Relaxed structures: Fm-3m Na2S(110) on Fm-3m Na2Te(110)

4 cells of Na2S(110) on 3 of Na2Te(110), with [1-10] along [1-1-2]; the film is strained by −3.4% and −3.4% in the plane and +2.2% along its normal. The learned potential PET-MAD placed the film on the substrate, for up to three pairs of terminations. DFT then relaxed up to 6 Å on each side of the interface, with the rest of the substrate held and the rest of the film rigid, and the same atoms of each slab alone.

The interface (112 Na, 32 S and 24 Te atoms), relaxed in r2SCAN+rVV10:
168
Lattice="5.1078 7.2235 0 -10.2155 7.2235 0 0 0 50.4" pbc="T T F"
Te -2.543 3.611 6.742
Te -7.651 10.834 6.742
Te -2.543 10.834 6.742
Na 0.009 1.986 6.804
Na -5.099 5.235 6.809
Na 0.009 5.235 6.809
Na -5.098 9.209 6.804
Na 0.009 9.209 6.804
Na -5.099 12.459 6.809
Te -0.001 0.002 9.183
Na -2.553 1.822 9.25
Na -2.555 5.4 9.247
Na 2.553 5.401 9.247
Te -5.109 7.226 9.183
Te -0.001 7.226 9.183
Na -7.66 9.046 9.25
Na -2.553 9.046 9.25
Na -2.555 12.624 9.247
Na 0 1.806 11.791
Te -2.554 3.612 11.791
Te 2.554 3.612 11.791
Na -5.108 5.418 11.791
Na 0 5.418 11.791
Na -5.108 9.029 11.791
Na 0 9.029 11.791
Te -2.554 10.835 11.791
Na -5.108 12.641 11.791
Te 0 0 14.345
Na -2.554 1.806 14.345
Na -7.662 5.418 14.345
Na -2.554 5.418 14.345
Na 2.554 5.418 14.345
Te -5.108 7.223 14.345
Te 0 7.223 14.345
Na -7.662 9.029 14.345
Na -2.554 9.029 14.345
Na 0 1.806 16.898
Te -2.554 3.612 16.898
Te 2.554 3.612 16.898
Na -5.108 5.418 16.898
Na 0 5.418 16.898
Na -5.108 9.029 16.898
Na 0 9.029 16.898
Te -2.554 10.835 16.898
Na -5.108 12.641 16.898
Te 0 0 19.452
Na -2.554 1.806 19.452
Na -7.662 5.418 19.452
Na -2.554 5.418 19.452
Na 2.554 5.418 19.452
Te -5.108 7.223 19.452
Te 0 7.223 19.452
Na -7.662 9.029 19.452
Na -2.554 9.029 19.452
Na 0.058 1.904 21.858
Na -5.171 12.554 21.862
Te -2.619 3.64 22.026
Te 2.553 3.617 22.019
Na -5.019 5.502 22.015
Na -0.088 8.95 22.01
Na -5.125 9.097 22.049
Te -2.492 10.811 22.022
Na 0.014 5.355 22.055
Na -7.619 5.99 23.777
Na 2.5 8.476 23.801
Te -0.001 0.012 24.177
Te 0.132 6.885 24.635
Te -5.251 7.566 24.628
Na 2.942 5.322 24.788
Na -2.854 5.444 24.782
Na -2.252 9.028 24.771
Na -8.045 9.148 24.784
Na -1.172 0.886 27.249
Na -9.05 6.428 27.237
Na -6.226 4.732 27.331
S 1.336 1.952 27.424
Na 1.17 4.622 27.402
S -3.585 5.244 27.422
S 3.76 5.37 27.435
Na -1.208 6.579 27.44
Na -3.921 7.953 27.429
S -1.532 9.286 27.407
Na 1.108 9.808 27.361
Na -6.3 9.934 27.43
S -7.665 5.518 29.616
S 2.553 9.017 29.625
Na 0.032 2.744 29.702
Na -2.515 4.5 29.741
S -0.011 5.515 29.725
Na -5.036 6.28 29.742
Na 2.574 6.324 29.715
Na -7.691 8.209 29.71
Na -0.078 8.252 29.744
S -5.103 9.021 29.724
Na -2.595 10.035 29.73
Na -5.14 11.798 29.705
Na -1.304 0.964 32.059
S 1.274 1.85 32.059
Na -3.809 2.737 32.06
Na -6.412 4.576 32.059
Na 1.25 4.576 32.059
S -3.834 5.462 32.059
S 3.828 5.462 32.059
Na -8.917 6.349 32.06
Na -1.255 6.349 32.06
Na -3.858 8.188 32.059
S -1.28 9.073 32.059
Na -6.363 9.96 32.06
S -2.557 1.85 34.399
Na 0.022 2.737 34.4
Na -2.581 4.576 34.399
S -7.665 5.462 34.399
S -0.003 5.462 34.399
Na -5.086 6.349 34.4
Na 2.576 6.349 34.4
Na -7.689 8.188 34.399
Na -0.027 8.188 34.399
S -5.111 9.073 34.399
Na -2.532 9.96 34.4
Na -5.135 11.799 34.399
Na -1.304 0.964 36.739
S 1.274 1.85 36.739
Na -3.809 2.737 36.74
Na -6.412 4.576 36.739
Na 1.25 4.576 36.739
S -3.834 5.462 36.739
S 3.828 5.462 36.739
Na -8.917 6.349 36.74
Na -1.255 6.349 36.74
Na -3.858 8.188 36.739
S -1.28 9.073 36.739
Na -6.363 9.96 36.74
S -2.557 1.85 39.079
Na 0.022 2.737 39.08
Na -2.581 4.576 39.079
S -7.665 5.462 39.079
S -0.003 5.462 39.079
Na -5.086 6.349 39.08
Na 2.576 6.349 39.08
Na -7.689 8.188 39.079
Na -0.027 8.188 39.079
S -5.111 9.073 39.079
Na -2.532 9.96 39.08
Na -5.135 11.799 39.079
Na -1.312 0.97 41.395
Na -3.8 2.731 41.394
Na -6.42 4.582 41.395
Na 1.242 4.582 41.395
Na -8.908 6.342 41.394
Na -1.246 6.342 41.394
Na -3.866 8.194 41.395
Na -6.354 9.954 41.394
S 1.275 1.851 41.46
S -3.833 5.463 41.46
S 3.829 5.463 41.46
S -1.279 9.074 41.46
S -2.553 1.853 43.689
Na -0.063 2.801 43.71
Na -2.489 4.513 43.705
S -7.661 5.464 43.689
S 0.001 5.464 43.689
Na -5.171 6.413 43.71
Na 2.49 6.413 43.71
Na -7.596 8.125 43.705
Na 0.065 8.125 43.705
S -5.107 9.076 43.689
Na -2.617 10.025 43.71
Na -5.043 11.737 43.705

The strained slab of Fm-3m Na2S(110) alone (64 Na and 32 S atoms), relaxed in r2SCAN+rVV10:
96
Lattice="5.1078 7.2235 0 -10.2155 7.2235 0 0 0 30.24" pbc="T T F"
Na -1.207 0.902 6.987
S 1.282 1.852 7.004
Na -3.892 2.8 6.984
Na -6.315 4.512 6.986
Na 1.347 4.512 6.984
S -3.824 5.46 7.004
S 3.835 5.463 7.005
Na -8.997 6.411 6.982
Na -1.338 6.413 6.983
Na -3.761 8.122 6.988
S -1.275 9.077 7.003
Na -6.445 10.027 6.98
S -2.552 1.849 9.231
S -7.659 5.462 9.23
S 0.002 5.462 9.23
S -5.106 9.073 9.23
Na 0.032 2.732 9.296
Na -2.581 4.579 9.295
Na -5.075 6.345 9.293
Na 2.585 6.344 9.296
Na -7.69 8.19 9.296
Na -0.029 8.189 9.293
Na -2.523 9.955 9.295
Na -5.136 11.802 9.295
Na -1.3 0.963 11.61
S 1.278 1.848 11.609
Na -3.805 2.735 11.61
Na -6.408 4.574 11.61
Na 1.254 4.574 11.61
S -3.83 5.46 11.609
S 3.832 5.46 11.609
Na -8.913 6.347 11.61
Na -1.251 6.347 11.61
Na -3.854 8.186 11.61
S -1.276 9.072 11.609
Na -6.359 9.959 11.61
S -2.553 1.848 13.949
Na -2.577 4.574 13.95
S -7.661 5.46 13.949
S 0.001 5.46 13.949
Na -7.685 8.186 13.95
Na -0.023 8.186 13.95
S -5.107 9.072 13.949
Na -5.131 11.798 13.95
Na 0.026 2.735 13.95
Na -5.082 6.347 13.95
Na 2.58 6.347 13.95
Na -2.528 9.959 13.95
Na -1.3 0.963 16.29
S 1.278 1.848 16.289
Na -3.805 2.735 16.29
Na -6.408 4.574 16.29
Na 1.254 4.574 16.29
S -3.83 5.46 16.289
S 3.832 5.46 16.289
Na -8.913 6.347 16.29
Na -1.251 6.347 16.29
Na -3.854 8.186 16.29
S -1.276 9.072 16.289
Na -6.359 9.959 16.29
S -2.553 1.848 18.629
Na 0.026 2.735 18.63
Na -2.577 4.574 18.63
S -7.661 5.46 18.629
S 0.001 5.46 18.629
Na -5.082 6.347 18.63
Na 2.58 6.347 18.63
Na -7.685 8.186 18.63
Na -0.023 8.186 18.63
S -5.107 9.072 18.629
Na -2.528 9.959 18.63
Na -5.131 11.798 18.63
Na -1.308 0.969 20.946
Na -3.796 2.729 20.945
Na -6.416 4.581 20.946
Na 1.245 4.581 20.946
Na -8.904 6.341 20.945
Na -1.242 6.341 20.945
Na -3.862 8.192 20.946
Na -6.35 9.952 20.945
S 1.279 1.849 21.011
S -3.829 5.461 21.011
S 3.833 5.461 21.011
S -1.275 9.073 21.011
S -2.549 1.851 23.24
S -7.657 5.463 23.24
S 0.005 5.463 23.24
S -5.103 9.075 23.24
Na -0.059 2.8 23.26
Na -2.485 4.512 23.256
Na -5.167 6.411 23.26
Na 2.494 6.411 23.26
Na -7.592 8.123 23.256
Na 0.069 8.123 23.256
Na -2.613 10.023 23.26
Na -5.039 11.735 23.256
